Relaxed surfaces of ZrTa2C2 (R-3m)

Miller indices refer to the conventional cell with roughly a = 3.2 Å, c = 22.8 Å. A slab's termination, or an adsorbate's site, needn't be the most stable one. Unless it was free, the lattice is the bulk crystal's, which may come from another functional.

A (01-15) slab (8 C, 8 Ta and 4 Zr atoms), relaxed in RPBE:
20
Lattice="3.2138 0 0 1.6069 8.9957 0 0 0 22.6295" pbc="T T F"
C 3.213 5.022 7.606
C 3.213 1.517 7.702
Zr 1.606 3.282 7.749
Ta 1.605 6.424 7.712
Ta 1.607 0.123 8.055
Ta 3.212 5.012 9.915
C 1.606 3.531 10.035
Zr 3.213 1.845 10.143
C 1.607 0.112 10.18
Ta 1.608 7.594 10.377
Ta 1.606 3.605 12.253
C 3.214 2.092 12.449
Zr 1.607 0.359 12.486
C 1.608 7.669 12.595
Ta 3.216 6.188 12.715
Ta 3.214 2.081 14.575
C 1.607 0.687 14.927
Ta 1.609 4.776 14.917
Zr 1.608 7.918 14.88
C 3.215 6.178 15.024

A (01-15) slab with H added as an adsorbate (16 C, 1 H, 16 Ta and 8 Zr atoms), relaxed in RPBE with the first 20 atoms held:
41
Lattice="6.4276 0 0 1.6069 8.9957 0 0 0 22.6295" pbc="T T F"
C 3.213 5.022 6.356
C 6.426 5.022 6.356
C 3.213 1.517 6.452
C 6.427 1.517 6.452
Zr 1.606 3.282 6.499
Zr 4.82 3.282 6.499
Ta 1.605 6.424 6.462
Ta 4.819 6.424 6.462
Ta 1.607 0.123 6.805
Ta 4.821 0.123 6.805
Ta 3.212 5.012 8.665
Ta 6.426 5.012 8.665
C 1.606 3.531 8.785
C 4.82 3.531 8.785
C 1.607 0.112 8.93
C 4.821 0.112 8.93
Zr 3.213 1.845 8.893
Zr 6.427 1.845 8.893
Ta 1.608 7.594 9.127
Ta 4.822 7.594 9.127
Ta 1.602 3.6 11.004
Ta 4.817 3.601 11.004
Zr 1.606 0.358 11.232
Zr 4.822 0.358 11.232
C 3.214 2.084 11.206
C 6.428 2.088 11.201
C 1.608 7.665 11.341
C 4.82 7.665 11.341
Ta 3.218 6.184 11.463
Ta 6.431 6.187 11.462
Ta 3.214 2.068 13.332
Ta 6.428 2.077 13.323
Zr 1.606 7.913 13.621
Zr 4.823 7.91 13.622
C 1.608 0.683 13.661
C 4.819 0.683 13.658
Ta 1.594 4.789 13.677
Ta 4.831 4.789 13.676
C 3.213 6.195 13.767
C 6.428 6.188 13.76
H 3.214 3.689 14.449
